Relaxed structures: Fm-3m Pd(100) on Fm-3m SrO(100)

9 cells of Pd(100) on 5 of SrO(100), with [01-1] along [01-3]; the film is strained by −1.5% and −1.5% in the plane and +2.4% along its normal. The learned potential PET-MAD placed the film on the substrate, for up to three pairs of terminations. DFT then relaxed up to 6 Å on each side of the interface, with the rest of the substrate held and the rest of the film rigid, and the same atoms of each slab alone.

The strained slab of Fm-3m Pd(100) alone (Pd54), relaxed in r2SCAN+rVV10:
54
Lattice="3.6408 7.2816 0 -7.2816 3.6408 0 0 0 23.04" pbc="T T F"
Pd 0.003 0.019 6.582
Pd -2.423 1.233 6.582
Pd -4.852 2.445 6.582
Pd 1.217 2.446 6.582
Pd -1.21 3.659 6.583
Pd -3.639 4.872 6.583
Pd 2.43 4.874 6.582
Pd 0.003 6.088 6.583
Pd -2.426 7.301 6.583
Pd -3.033 3.053 8.549
Pd 0.608 4.266 8.549
Pd -1.819 5.48 8.55
Pd -4.246 6.694 8.549
Pd -0.605 7.907 8.549
Pd -0.605 1.839 8.55
Pd -5.461 4.266 8.55
Pd 1.822 6.694 8.55
Pd -3.033 9.121 8.55
Pd 0 0.018 10.531
Pd -2.428 1.232 10.53
Pd -4.854 2.446 10.53
Pd 1.213 2.446 10.53
Pd -1.215 3.659 10.53
Pd -3.641 4.874 10.53
Pd 2.427 4.872 10.53
Pd 0 6.086 10.53
Pd -2.427 7.3 10.53
Pd -0.608 1.838 12.506
Pd -3.035 3.052 12.506
Pd -5.462 4.266 12.506
Pd 0.606 4.266 12.506
Pd -1.822 5.479 12.506
Pd -4.249 6.693 12.506
Pd 1.819 6.693 12.506
Pd -0.608 7.906 12.506
Pd -3.035 9.12 12.506
Pd -0.005 0.012 14.488
Pd -2.433 1.226 14.488
Pd -4.86 2.439 14.488
Pd 1.208 2.439 14.488
Pd -1.219 3.653 14.488
Pd -3.646 4.867 14.488
Pd 2.422 4.867 14.488
Pd -0.005 6.08 14.488
Pd -2.433 7.294 14.488
Pd -0.613 1.833 16.458
Pd -3.04 3.046 16.458
Pd -5.467 4.26 16.458
Pd 0.601 4.26 16.458
Pd -1.826 5.474 16.458
Pd -4.253 6.687 16.458
Pd 1.815 6.687 16.458
Pd -0.613 7.901 16.458
Pd -3.04 9.114 16.458
